Relaxed structures from a DFT study of the reaction O-H* + Hf(NEtMe)4 → O-Hf(NEtMe)3* + HNEtMe (first ligand exchange) on hydroxylated hexagonal La2O3(0001), with 10.0 OH per nm²

They can include metastable forms and reference structures, such as a clean host or a free molecule. Learned potentials proposed many of the starting structures, and made any amorphous part.

A slab (C9H35HfLa36N3O60), relaxed in r2SCAN+rVV10 with the first 45 atoms held:
144
Lattice="11.7859 0 0 -5.893 10.2069 0 0 0 32.5" pbc="T T F"
O 1.963 1.134 6
O 5.891 1.134 6
O 9.82 1.134 6
O -0.001 4.536 6
O 3.927 4.536 6
O 7.856 4.536 6
O -1.966 7.938 6
O 1.963 7.938 6
O 5.891 7.938 6
La -0.001 2.267 6.603
La 3.928 2.267 6.603
La 7.856 2.267 6.603
La -1.965 5.67 6.603
La 1.963 5.67 6.603
La 5.892 5.67 6.603
La -3.93 9.072 6.603
La -0.001 9.072 6.603
La 3.928 9.072 6.603
O 3.926 0 8.106
O 7.855 0 8.106
O 11.784 0 8.106
O 1.962 3.402 8.106
O 5.891 3.402 8.106
O 9.82 3.402 8.106
O -0.002 6.805 8.106
O 3.926 6.805 8.106
O 7.855 6.805 8.106
La 1.96 1.131 9.585
La 5.888 1.131 9.585
La 9.817 1.131 9.585
La -0.005 4.533 9.585
La 3.924 4.533 9.585
La 7.853 4.533 9.585
La -1.969 7.936 9.585
La 1.96 7.936 9.585
La 5.888 7.936 9.585
O -0.004 2.265 10.241
O 3.924 2.265 10.241
O 7.853 2.265 10.241
O -1.968 5.668 10.241
O 1.96 5.668 10.241
O 5.889 5.668 10.241
O -3.933 9.07 10.241
O -0.004 9.07 10.241
O 3.924 9.07 10.241
O 5.904 1.046 12.023
O 1.884 1.18 12.046
O 9.889 1.158 12.044
O 5.891 7.928 11.969
O 3.996 4.584 12.074
O 7.813 4.579 12.102
O -1.956 7.9 12.122
O 1.906 7.878 12.125
O -0.015 4.56 12.257
La -0.017 9.063 12.647
La 3.923 2.229 12.675
La 7.879 2.224 12.673
La 2.048 5.625 12.747
La 5.895 5.773 12.733
La -0.006 2.249 12.808
La -2.052 5.648 12.78
La -3.994 9.112 12.753
La 3.955 9.077 12.75
O 5.923 2.829 14.162
O 5.752 9.852 14.241
O 9.27 3.18 14.346
O 2.608 3.269 14.335
O 4.015 7.15 14.326
O -4.04 7.321 14.346
O 8.133 0.146 14.428
O 3.664 0.282 14.385
H 5.908 3.683 14.664
O -0.051 8.659 14.981
O 1.642 5.84 15.116
O 5.948 5.215 15.246
O -1.761 5.799 15.176
O 0.1 2.358 15.336
La 5.905 0.797 15.652
La 9.85 1.312 15.735
La 5.89 7.835 15.733
La 3.723 4.743 15.811
La 2.175 1.444 15.858
La 8.093 4.562 15.92
La 1.984 7.981 15.89
La -2.086 8.006 15.962
La -0.011 4.632 16.212
O 7.611 2.234 16.734
O 4.409 2.517 16.668
O -4.289 9.434 16.761
O 4.042 9.427 16.945
O 7.904 6.615 17.283
O 3.846 6.692 17.32
O -0.035 6.899 17.253
O -1.803 3.499 17.388
O 1.949 3.647 17.379
O -1.434 9.946 17.397
H 4.364 2.377 17.62
O 1.25 9.675 17.637
H 7.317 2.088 17.658
H 4.074 8.821 17.694
H -4.069 9.284 17.686
H 2.125 10.051 17.795
H -0.02 7.282 18.149
H 9.616 3.233 18.235
H 7.894 6.635 18.244
H 2.131 3.534 18.315
H 3.743 6.532 18.263
H 2.53 0.874 18.64
Hf -0.407 9.998 19.035
H 8.561 0.875 19.322
H 6.361 3.689 19.307
N 6.584 1.582 19.487
H 2.065 8.229 19.645
C 2.521 0.833 19.735
H 4.871 2.787 19.661
H 0.412 0.293 19.752
H 8.423 2.562 19.797
H 1.422 6.587 19.812
H -4.371 9.115 19.846
C 7.967 1.563 19.941
C 5.944 2.828 19.865
H -0.991 6.29 20.007
N -0.006 8.153 19.95
H 2.314 1.862 20.09
N 3.827 0.401 20.163
C 1.325 7.625 20.181
H -2.019 7.715 20.183
C -4.535 10.147 20.175
C -1.053 7.289 20.479
H 6.048 3.066 20.934
H 1.615 7.62 21.241
H -4.637 10.13 21.261
C 8.146 1.157 21.404
H 7.792 0.134 21.557
C 4.025 0.605 21.585
H 9.196 1.204 21.702
H 5.061 0.384 21.861
H 3.822 1.648 21.882
C -1.04 7.116 21.996
H 7.578 1.812 22.067
H -2.505 10.169 22.21
H -1.899 6.522 22.319
H -0.14 6.601 22.336
H -1.086 8.087 22.493

A slab (C9H35HfLa36N3O60), relaxed in r2SCAN+rVV10 with the first 45 atoms held:
144
Lattice="11.7859 0 0 -5.893 10.2069 0 0 0 32.5" pbc="T T F"
O 1.963 1.134 6
O 5.892 1.134 6
O 9.82 1.134 6
O -0.001 4.536 6
O 3.927 4.536 6
O 7.856 4.536 6
O -1.966 7.938 6
O 1.963 7.938 6
O 5.892 7.938 6
La -0.001 2.267 6.603
La 3.928 2.267 6.603
La 7.856 2.267 6.603
La -1.965 5.67 6.603
La 1.963 5.67 6.603
La 5.892 5.67 6.603
La -3.93 9.072 6.603
La -0.001 9.072 6.603
La 3.928 9.072 6.603
O 3.926 0 8.106
O 7.855 0 8.106
O 11.784 0 8.106
O 1.962 3.402 8.106
O 5.891 3.402 8.106
O 9.82 3.402 8.106
O -0.002 6.805 8.106
O 3.926 6.805 8.106
O 7.855 6.805 8.106
La 1.96 1.131 9.585
La 5.888 1.131 9.585
La 9.817 1.131 9.585
La -0.005 4.533 9.585
La 3.924 4.533 9.585
La 7.853 4.533 9.585
La -1.969 7.936 9.585
La 1.96 7.936 9.585
La 5.888 7.936 9.585
O -0.004 2.265 10.241
O 3.924 2.265 10.241
O 7.853 2.265 10.241
O -1.968 5.668 10.241
O 1.96 5.668 10.241
O 5.889 5.668 10.241
O -3.933 9.07 10.241
O -0.004 9.07 10.241
O 3.924 9.07 10.241
O 5.901 1.043 12.02
O 1.885 1.181 12.047
O 9.888 1.159 12.043
O 5.891 7.931 11.969
O 3.996 4.581 12.073
O 7.812 4.58 12.103
O -1.954 7.899 12.121
O 1.907 7.879 12.126
O -0.016 4.562 12.259
La -0.016 9.061 12.649
La 3.923 2.228 12.675
La 7.877 2.223 12.671
La 2.05 5.624 12.747
La 5.893 5.776 12.732
La 3.956 9.078 12.75
La -0.007 2.249 12.806
La -2.052 5.649 12.782
La -3.993 9.113 12.752
O 5.924 2.816 14.162
O 5.759 9.862 14.242
O 9.274 3.185 14.336
O 2.609 3.266 14.338
O 4.017 7.155 14.323
O -4.039 7.324 14.344
O 8.129 0.144 14.421
O 3.659 0.271 14.396
H 5.903 3.675 14.657
O -0.058 8.65 14.987
O 1.649 5.837 15.112
O 5.937 5.206 15.229
O -1.763 5.807 15.188
O 0.095 2.362 15.335
La 5.9 0.79 15.656
La 9.846 1.316 15.726
La 5.892 7.837 15.734
La 3.724 4.736 15.817
La 2.163 1.44 15.855
La 8.083 4.559 15.909
La 1.989 7.98 15.886
La -2.089 8.006 15.971
La -0.009 4.635 16.21
O 7.609 2.237 16.721
O 4.396 2.5 16.662
O -4.291 9.439 16.789
O 4.044 9.436 16.942
O 7.835 6.611 17.246
O 3.852 6.696 17.313
O 0.006 6.893 17.272
O -1.814 3.524 17.383
O 1.943 3.634 17.381
O -1.431 9.924 17.428
H 7.31 2.086 17.643
H 4.358 2.361 17.614
O 1.265 9.696 17.617
H 4.071 8.833 17.693
H -4.049 9.301 17.711
H 2.141 10.072 17.768
H 9.611 3.248 18.23
H 7.812 6.668 18.205
H 0.068 7.253 18.178
H 2.117 3.537 18.321
H 3.756 6.559 18.26
H 2.506 0.846 18.775
Hf -0.375 9.978 19.045
H 6.22 3.683 19.15
H -1.998 6.648 19.051
H 8.559 0.957 19.351
N 6.561 1.607 19.454
H 4.789 2.729 19.607
H 8.36 2.675 19.683
C 5.865 2.838 19.773
H 2.18 8.684 19.802
C 2.592 0.822 19.865
C 7.941 1.675 19.91
H 1.889 6.941 19.913
H -2.569 8.023 20.033
N 0.145 8.151 19.967
C -2.071 7.048 20.065
H 1.765 0.197 20.239
N 3.899 0.35 20.233
H 2.396 1.845 20.242
C 1.545 7.928 20.275
H -0.191 6.189 20.614
H -2.686 6.366 20.659
C -0.68 7.178 20.664
H 5.983 3.15 20.821
C 8.127 1.407 21.403
H 1.748 7.957 21.357
H 7.833 0.383 21.643
C 4.177 0.539 21.646
H 9.168 1.545 21.704
H -0.752 7.419 21.739
H 5.223 0.259 21.834
H 4.097 1.61 21.912
H 7.513 2.081 22.004
H -2.553 8.879 22.366
H 2.241 0.048 22.516
C -2.609 9.945 22.593
H -2.296 10.094 23.629

A slab (C9H35HfLa36N3O60), relaxed in r2SCAN+rVV10 with the first 45 atoms held:
144
Lattice="11.7859 0 0 -5.893 10.2069 0 0 0 32.5" pbc="T T F"
O 1.963 1.134 6
O 5.892 1.134 6
O 9.82 1.134 6
O -0.001 4.536 6
O 3.927 4.536 6
O 7.856 4.536 6
O -1.966 7.938 6
O 1.963 7.938 6
O 5.892 7.938 6
La -0.001 2.267 6.603
La 3.928 2.267 6.603
La 7.856 2.267 6.603
La -1.965 5.67 6.603
La 1.963 5.67 6.603
La 5.892 5.67 6.603
La -3.93 9.072 6.603
La -0.001 9.072 6.603
La 3.928 9.072 6.603
O 3.926 0 8.106
O 7.855 0 8.106
O 11.784 0 8.106
O 1.962 3.402 8.106
O 5.891 3.402 8.106
O 9.82 3.402 8.106
O -0.002 6.805 8.106
O 3.926 6.805 8.106
O 7.855 6.805 8.106
La 1.96 1.131 9.585
La 5.888 1.131 9.585
La 9.817 1.131 9.585
La -0.005 4.533 9.585
La 3.924 4.533 9.585
La 7.853 4.533 9.585
La -1.969 7.936 9.585
La 1.96 7.936 9.585
La 5.888 7.936 9.585
O -0.004 2.265 10.241
O 3.924 2.265 10.241
O 7.853 2.265 10.241
O -1.968 5.668 10.241
O 1.96 5.668 10.241
O 5.889 5.668 10.241
O -3.933 9.07 10.241
O -0.004 9.07 10.241
O 3.924 9.07 10.241
O 5.901 1.046 12.021
O 1.886 1.179 12.043
O 9.888 1.159 12.049
O 5.891 7.928 11.968
O 3.998 4.581 12.075
O 7.811 4.577 12.1
O -1.953 7.899 12.121
O 1.91 7.882 12.126
O -0.019 4.562 12.26
La -0.016 9.063 12.647
La 3.921 2.229 12.674
La 7.875 2.223 12.675
La 2.047 5.625 12.741
La 5.894 5.774 12.735
La -0.001 2.249 12.803
La -2.057 5.651 12.781
La -3.993 9.111 12.755
La 3.96 9.078 12.751
O 5.92 2.821 14.162
O 5.773 9.851 14.24
O 2.578 3.272 14.317
O 4.024 7.148 14.32
O -4.042 7.317 14.345
O 8.13 0.146 14.433
O 3.65 0.273 14.391
O 9.25 3.182 14.36
H 5.905 3.673 14.667
O -0.058 8.667 14.984
O 1.642 5.853 15.105
O 5.942 5.209 15.25
O -1.769 5.802 15.177
O 0.082 2.358 15.328
La 5.894 0.793 15.665
La 9.836 1.317 15.74
La 5.893 7.833 15.736
La 2.151 1.436 15.844
La 3.713 4.745 15.796
La 8.084 4.56 15.931
La 1.983 7.991 15.888
La -2.086 8.007 15.971
La -0.012 4.633 16.19
O 4.373 2.503 16.614
O 7.594 2.233 16.756
O -4.288 9.433 16.785
O 4.054 9.414 16.92
O -0.03 6.906 17.227
O 7.908 6.61 17.29
O 3.84 6.684 17.311
O -1.8 3.498 17.385
O 1.94 3.647 17.375
O -1.433 9.942 17.437
H 4.336 2.391 17.569
O 1.242 9.686 17.647
H 7.313 2.083 17.681
H 4.068 8.826 17.683
H -4.039 9.302 17.706
H 2.096 10.087 17.838
H -0.036 7.249 18.14
H 7.867 6.655 18.25
H 9.664 3.298 18.268
H 2.114 3.552 18.316
H 3.725 6.529 18.253
H 2.494 0.823 18.777
H 5.866 3.631 19
H 9.149 0.694 19.088
Hf -0.402 9.965 19.073
H -1.639 5.976 19.211
N 6.446 1.646 19.527
H 4.533 2.539 19.456
H 2.121 8.157 19.471
H 8.14 2.902 19.63
C 5.574 2.798 19.669
H 1.495 6.524 19.663
C 2.554 0.78 19.869
N 0.075 8.097 19.941
C 1.417 7.553 20.049
C 8.775 0.901 20.095
C 7.724 1.995 20.12
H -0.298 5.297 20.133
H 1.678 0.209 20.218
C -1.19 5.924 20.206
N 3.82 0.217 20.257
H 2.418 1.811 20.252
H 2.489 10.177 20.514
H 9.636 1.197 20.696
H 5.588 3.202 20.695
C -0.875 7.324 20.739
H -1.806 7.892 20.79
H -1.891 5.418 20.876
H 1.766 7.532 21.095
H 7.569 2.302 21.17
C 4.082 0.394 21.677
H -0.502 7.232 21.774
H 4.134 1.471 21.924
H -0.816 10.19 21.899
H -2.926 8.882 22.41
H 2.081 0.2 22.516
C -2.826 9.949 22.616
H -2.513 10.068 23.656
